Relaxed point defects in MoWS4 (P-6m2)

Each is one defect in a periodic cell, named by the atoms that it adds and removes. Nearby atoms may have rearranged, and its site needn't be the most stable one. Unless it was free, the lattice is the bulk crystal's, which may come from another functional.

One interstitial H atom (HMo27S108W27, atomic moments summing to 0.8 μB), loosely relaxed in r2SCAN+rVV10:
163
Lattice="9.5146 0 0 4.7573 8.2399 0 0 0 37.3849" pbc="T T T"
S 1.578 0.914 1.546
S 4.75 0.913 1.545
S 7.922 0.914 1.545
S 3.164 3.661 1.544
S 6.336 3.66 1.545
S 9.508 3.66 1.544
S 4.749 6.407 1.544
S 7.922 6.406 1.544
S 11.093 6.406 1.545
S 3.193 1.829 4.614
S 6.357 1.817 4.639
S 4.76 4.568 4.64
S 7.939 4.557 4.639
S 6.354 7.288 4.615
S 9.524 7.306 4.636
S 9.516 1.821 4.666
S 11.104 4.566 4.65
S 12.691 7.316 4.652
Mo 1.627 0.882 6.131
Mo 4.763 0.907 6.185
Mo 7.927 0.912 6.215
Mo 3.18 3.654 6.196
Mo 6.349 3.654 6.192
Mo 9.514 3.664 6.215
Mo 4.767 6.402 6.197
Mo 7.937 6.396 6.182
Mo 11.109 6.402 6.201
S 3.162 1.81 7.73
S 6.324 1.819 7.743
S 4.762 4.565 7.749
S 6.351 7.321 7.735
S 9.511 7.315 7.744
S 7.919 4.578 7.752
S 11.115 4.57 7.755
S 12.691 7.306 7.755
S 9.432 1.878 7.853
H 8.586 2.372 8.844
S 1.589 0.923 10.889
S 4.761 0.922 10.889
S 7.93 0.918 10.899
S 3.176 3.669 10.888
S 6.348 3.667 10.89
S 9.521 3.674 10.899
S 4.761 6.415 10.888
S 7.933 6.416 10.889
S 11.106 6.415 10.891
W 3.171 1.834 12.447
W 4.758 4.579 12.448
W 6.342 7.326 12.447
W 9.514 7.326 12.448
W 6.341 1.834 12.451
W 9.515 1.833 12.452
W 7.927 4.581 12.45
W 11.104 4.582 12.453
W 12.686 7.322 12.452
S 1.591 0.922 14.007
S 4.759 0.922 14.007
S 7.932 0.921 14.009
S 3.178 3.668 14.008
S 6.347 3.669 14.009
S 9.519 3.67 14.009
S 4.764 6.413 14.008
S 7.932 6.417 14.007
S 11.104 6.416 14.01
S 3.177 1.834 17.139
S 6.349 1.834 17.139
S 9.52 1.834 17.139
S 4.763 4.581 17.139
S 7.934 4.581 17.139
S 11.106 4.581 17.139
S 6.349 7.327 17.139
S 9.52 7.327 17.139
S 12.692 7.327 17.139
W 1.596 0.923 18.697
W 4.767 0.923 18.698
W 7.939 0.923 18.697
W 3.182 3.67 18.697
W 6.353 3.67 18.697
W 9.525 3.67 18.697
W 4.767 6.416 18.697
W 7.939 6.416 18.697
W 11.111 6.416 18.697
S 3.177 1.834 20.256
S 6.349 1.834 20.256
S 9.52 1.834 20.256
S 4.763 4.581 20.256
S 7.934 4.581 20.256
S 11.106 4.581 20.256
S 6.349 7.327 20.256
S 9.52 7.327 20.256
S 12.692 7.327 20.256
S 1.583 0.914 23.39
S 4.755 0.914 23.39
S 7.926 0.914 23.39
S 3.169 3.661 23.39
S 6.34 3.661 23.39
S 9.512 3.661 23.39
S 4.755 6.407 23.39
S 7.926 6.407 23.39
S 11.098 6.407 23.39
W 3.164 1.825 24.949
W 6.336 1.825 24.949
W 9.507 1.825 24.949
W 4.75 4.572 24.949
W 7.921 4.572 24.949
W 11.093 4.572 24.949
W 6.336 7.318 24.949
W 9.507 7.318 24.949
W 12.679 7.318 24.949
S 1.583 0.914 26.507
S 4.755 0.914 26.507
S 7.926 0.914 26.507
S 3.169 3.66 26.507
S 6.34 3.661 26.507
S 9.512 3.66 26.507
S 4.754 6.407 26.507
S 7.926 6.407 26.507
S 11.098 6.407 26.507
S 3.177 1.836 29.621
S 6.348 1.836 29.621
S 9.52 1.836 29.621
S 4.762 4.582 29.621
S 7.934 4.582 29.621
S 11.106 4.582 29.621
S 6.348 7.329 29.62
S 9.52 7.329 29.62
S 12.691 7.329 29.621
Mo 1.595 0.924 31.174
Mo 4.766 0.924 31.174
Mo 7.938 0.924 31.174
Mo 3.181 3.671 31.174
Mo 6.352 3.671 31.174
Mo 9.524 3.671 31.174
Mo 4.766 6.417 31.174
Mo 7.938 6.417 31.174
Mo 11.109 6.417 31.174
S 3.177 1.836 32.728
S 6.348 1.836 32.728
S 9.52 1.836 32.728
S 4.762 4.582 32.728
S 7.934 4.582 32.728
S 11.106 4.582 32.728
S 6.348 7.329 32.728
S 9.52 7.329 32.728
S 12.691 7.329 32.728
S 1.579 0.914 35.823
S 4.75 0.914 35.823
S 7.921 0.914 35.822
S 3.164 3.66 35.822
S 6.336 3.66 35.822
S 9.507 3.66 35.822
S 4.75 6.407 35.822
S 7.921 6.407 35.823
S 11.093 6.407 35.822
Mo 3.16 1.826 37.377
Mo 6.332 1.826 37.376
Mo 9.503 1.826 37.376
Mo 4.746 4.572 37.376
Mo 7.918 4.572 37.376
Mo 11.089 4.572 37.375
Mo 6.332 7.319 37.377
Mo 9.504 7.319 37.376
Mo 12.675 7.319 37.375

One interstitial H atom (HMo27S108W27, charge -1), loosely relaxed in r2SCAN+rVV10:
163
Lattice="9.5146 0 0 4.7573 8.2399 0 0 0 37.3849" pbc="T T T"
S 1.576 0.913 1.546
S 4.749 0.912 1.546
S 7.921 0.914 1.545
S 3.163 3.662 1.545
S 6.336 3.659 1.545
S 9.507 3.659 1.544
S 4.747 6.406 1.544
S 7.922 6.405 1.544
S 11.094 6.405 1.545
S 3.2 1.832 4.595
S 6.367 1.815 4.636
S 9.509 1.826 4.649
S 7.948 4.549 4.636
S 4.766 4.568 4.63
S 11.11 4.567 4.646
S 6.364 7.288 4.599
S 9.531 7.303 4.625
S 12.699 7.32 4.648
Mo 1.62 0.889 6.093
Mo 4.76 0.905 6.171
Mo 7.942 0.927 6.224
Mo 3.191 3.645 6.183
Mo 9.514 3.647 6.222
Mo 6.351 3.653 6.187
Mo 4.782 6.404 6.184
Mo 7.94 6.394 6.167
Mo 11.115 6.408 6.194
S 3.147 1.804 7.718
S 6.318 1.822 7.738
S 4.763 4.568 7.737
S 11.125 4.571 7.745
S 6.357 7.345 7.715
S 9.511 7.315 7.732
S 12.702 7.305 7.748
S 7.92 4.575 7.751
S 9.4 1.904 7.907
H 8.445 2.467 8.811
S 1.597 0.915 10.888
S 4.767 0.915 10.887
S 7.937 0.915 10.893
S 3.182 3.662 10.885
S 6.358 3.658 10.884
S 9.529 3.667 10.893
S 4.767 6.409 10.887
S 7.939 6.409 10.886
S 11.113 6.409 10.889
W 3.176 1.829 12.446
W 6.349 1.828 12.449
W 9.521 1.828 12.448
W 4.765 4.571 12.447
W 7.935 4.575 12.447
W 6.35 7.32 12.447
W 9.521 7.318 12.447
W 11.111 4.575 12.453
W 12.693 7.319 12.453
S 1.598 0.915 14.006
S 4.766 0.915 14.005
S 7.94 0.917 14.009
S 3.186 3.662 14.008
S 6.356 3.663 14.007
S 9.525 3.664 14.007
S 4.769 6.407 14.006
S 7.939 6.41 14.006
S 11.111 6.41 14.009
S 3.177 1.834 17.138
S 6.349 1.834 17.138
S 9.52 1.834 17.138
S 4.763 4.581 17.138
S 7.934 4.581 17.138
S 11.106 4.581 17.138
S 6.349 7.327 17.138
S 9.52 7.328 17.138
S 12.692 7.327 17.138
W 1.596 0.923 18.698
W 4.767 0.923 18.698
W 7.939 0.923 18.698
W 3.182 3.669 18.698
W 6.353 3.67 18.698
W 9.524 3.67 18.698
W 4.767 6.416 18.698
W 7.939 6.416 18.698
W 11.11 6.416 18.698
S 3.177 1.834 20.257
S 6.349 1.834 20.257
S 9.52 1.834 20.257
S 4.763 4.581 20.256
S 7.934 4.581 20.257
S 11.106 4.581 20.256
S 6.349 7.327 20.257
S 9.52 7.327 20.256
S 12.691 7.327 20.256
S 1.58 0.914 23.396
S 4.752 0.914 23.396
S 7.923 0.914 23.396
S 3.166 3.661 23.396
S 6.337 3.661 23.396
S 9.509 3.661 23.396
S 4.752 6.408 23.396
S 7.923 6.408 23.396
S 11.095 6.408 23.396
W 3.161 1.826 24.955
W 6.333 1.826 24.956
W 9.504 1.826 24.956
W 4.747 4.573 24.955
W 7.919 4.573 24.956
W 11.09 4.573 24.956
W 6.333 7.319 24.956
W 9.504 7.319 24.956
W 12.676 7.319 24.956
S 1.58 0.914 26.515
S 4.752 0.914 26.515
S 7.923 0.914 26.515
S 3.166 3.661 26.515
S 6.337 3.661 26.515
S 9.509 3.661 26.515
S 4.751 6.408 26.515
S 7.923 6.408 26.515
S 11.094 6.408 26.515
S 3.176 1.836 29.625
S 6.348 1.837 29.625
S 9.518 1.837 29.624
S 4.762 4.583 29.625
S 7.933 4.582 29.624
S 11.105 4.583 29.625
S 6.348 7.33 29.625
S 9.519 7.33 29.625
S 12.691 7.33 29.625
Mo 1.594 0.925 31.178
Mo 4.766 0.924 31.178
Mo 7.937 0.924 31.179
Mo 3.18 3.671 31.179
Mo 6.351 3.671 31.179
Mo 9.523 3.671 31.179
Mo 4.766 6.418 31.179
Mo 7.937 6.417 31.178
Mo 11.108 6.418 31.179
S 3.176 1.836 32.734
S 6.348 1.837 32.734
S 9.518 1.837 32.734
S 4.762 4.583 32.734
S 7.933 4.582 32.734
S 11.105 4.583 32.734
S 6.348 7.33 32.733
S 9.519 7.33 32.734
S 12.691 7.33 32.734
S 1.578 0.913 35.822
S 4.748 0.913 35.822
S 7.921 0.915 35.819
S 3.164 3.659 35.821
S 6.336 3.659 35.82
S 9.506 3.659 35.819
S 4.749 6.406 35.821
S 7.921 6.407 35.822
S 11.093 6.407 35.82
Mo 3.159 1.826 37.376
Mo 6.332 1.825 37.374
Mo 9.502 1.826 37.374
Mo 4.746 4.571 37.373
Mo 7.918 4.571 37.374
Mo 11.089 4.572 37.372
Mo 6.331 7.318 37.375
Mo 9.504 7.317 37.374
Mo 12.674 7.32 37.373
